Relaxed structures: Ta7NbAu4

In Ta7NbAu4, every Nb atom was replaced by Ti, V or Cr. Each began in the structure of Ta7NbAu4, and the atoms and the lattice relaxed within its symmetry.

Ta7NbAu4 (I4mm), relaxed in HISS:
{"group": "I4mm", "cell": {"a": 4.732, "c": 18.85}, "sites": [["Au", "2a", 0, 0, 0.042], ["Au", "2a", 0, 0, 0.5419], ["Au", "4b", 0, 0.5, 0.4581], ["Nb", "2a", 0, 0, 0.2065], ["Ta", "2a", 0, 0, 0.379], ["Ta", "2a", 0, 0, 0.7073], ["Ta", "2a", 0, 0, 0.8774], ["Ta", "4b", 0, 0.5, 0.1225], ["Ta", "4b", 0, 0.5, 0.2923]]}

Ta7TiAu4 (I4mm), relaxed in PBEsol:
{"group": "I4mm", "cell": {"a": 4.725, "c": 18.538}, "sites": [["Au", "2a", 0, 0, 0.0433], ["Au", "2a", 0, 0, 0.5415], ["Au", "4b", 0, 0.5, 0.4581], ["Ta", "2a", 0, 0, 0.3761], ["Ta", "2a", 0, 0, 0.707], ["Ta", "2a", 0, 0, 0.8777], ["Ta", "4b", 0, 0.5, 0.1223], ["Ta", "4b", 0, 0.5, 0.2924], ["Ti", "2a", 0, 0, 0.2089]]}

Ta7TiAu4 (I4mm), relaxed in HSE06:
{"group": "I4mm", "cell": {"a": 4.75, "c": 18.709}, "sites": [["Au", "2a", 0, 0, 0.0432], ["Au", "2a", 0, 0, 0.5413], ["Au", "4b", 0, 0.5, 0.4582], ["Ta", "2a", 0, 0, 0.3757], ["Ta", "2a", 0, 0, 0.7067], ["Ta", "2a", 0, 0, 0.8774], ["Ta", "4b", 0, 0.5, 0.1223], ["Ta", "4b", 0, 0.5, 0.2928], ["Ti", "2a", 0, 0, 0.2091]]}

Ta7VAu4 (I4mm), relaxed in PBEsol:
{"group": "I4mm", "cell": {"a": 4.685, "c": 18.592}, "sites": [["Au", "2a", 0, 0, 0.0441], ["Au", "2a", 0, 0, 0.5424], ["Au", "4b", 0, 0.5, 0.4578], ["Ta", "2a", 0, 0, 0.3763], ["Ta", "2a", 0, 0, 0.7069], ["Ta", "2a", 0, 0, 0.8777], ["Ta", "4b", 0, 0.5, 0.1245], ["Ta", "4b", 0, 0.5, 0.29], ["V", "2a", 0, 0, 0.208]]}

Ta7VAu4 (I4mm), relaxed in HSE06:
{"group": "I4mm", "cell": {"a": 4.703, "c": 18.784}, "sites": [["Au", "2a", 0, 0, 0.0441], ["Au", "2a", 0, 0, 0.5426], ["Au", "4b", 0, 0.5, 0.4577], ["Ta", "2a", 0, 0, 0.3767], ["Ta", "2a", 0, 0, 0.7065], ["Ta", "2a", 0, 0, 0.877], ["Ta", "4b", 0, 0.5, 0.1253], ["Ta", "4b", 0, 0.5, 0.2899], ["V", "2a", 0, 0, 0.2072]]}

Ta7CrAu4 (I4mm), relaxed in PBEsol:
{"group": "I4mm", "cell": {"a": 4.657, "c": 18.646}, "sites": [["Au", "2a", 0, 0, 0.0447], ["Au", "2a", 0, 0, 0.5429], ["Au", "4b", 0, 0.5, 0.4578], ["Cr", "2a", 0, 0, 0.2073], ["Ta", "2a", 0, 0, 0.3771], ["Ta", "2a", 0, 0, 0.7064], ["Ta", "2a", 0, 0, 0.8773], ["Ta", "4b", 0, 0.5, 0.1255], ["Ta", "4b", 0, 0.5, 0.2888]]}

Ta7CrAu4 (I4mm), relaxed in HSE06:
{"group": "I4mm", "cell": {"a": 4.673, "c": 18.866}, "sites": [["Au", "2a", 0, 0, 0.0452], ["Au", "2a", 0, 0, 0.5432], ["Au", "4b", 0, 0.5, 0.4577], ["Cr", "2a", 0, 0, 0.2062], ["Ta", "2a", 0, 0, 0.3783], ["Ta", "2a", 0, 0, 0.7056], ["Ta", "2a", 0, 0, 0.8766], ["Ta", "4b", 0, 0.5, 0.1268], ["Ta", "4b", 0, 0.5, 0.2879]]}

Ta7CrAu4 (I4mm), relaxed in HISS:
{"group": "I4mm", "cell": {"a": 4.662, "c": 18.862}, "sites": [["Au", "2a", 0, 0, 0.0451], ["Au", "2a", 0, 0, 0.5431], ["Au", "4b", 0, 0.5, 0.4579], ["Cr", "2a", 0, 0, 0.2058], ["Ta", "2a", 0, 0, 0.3791], ["Ta", "2a", 0, 0, 0.7053], ["Ta", "2a", 0, 0, 0.8765], ["Ta", "4b", 0, 0.5, 0.1269], ["Ta", "4b", 0, 0.5, 0.2877]]}
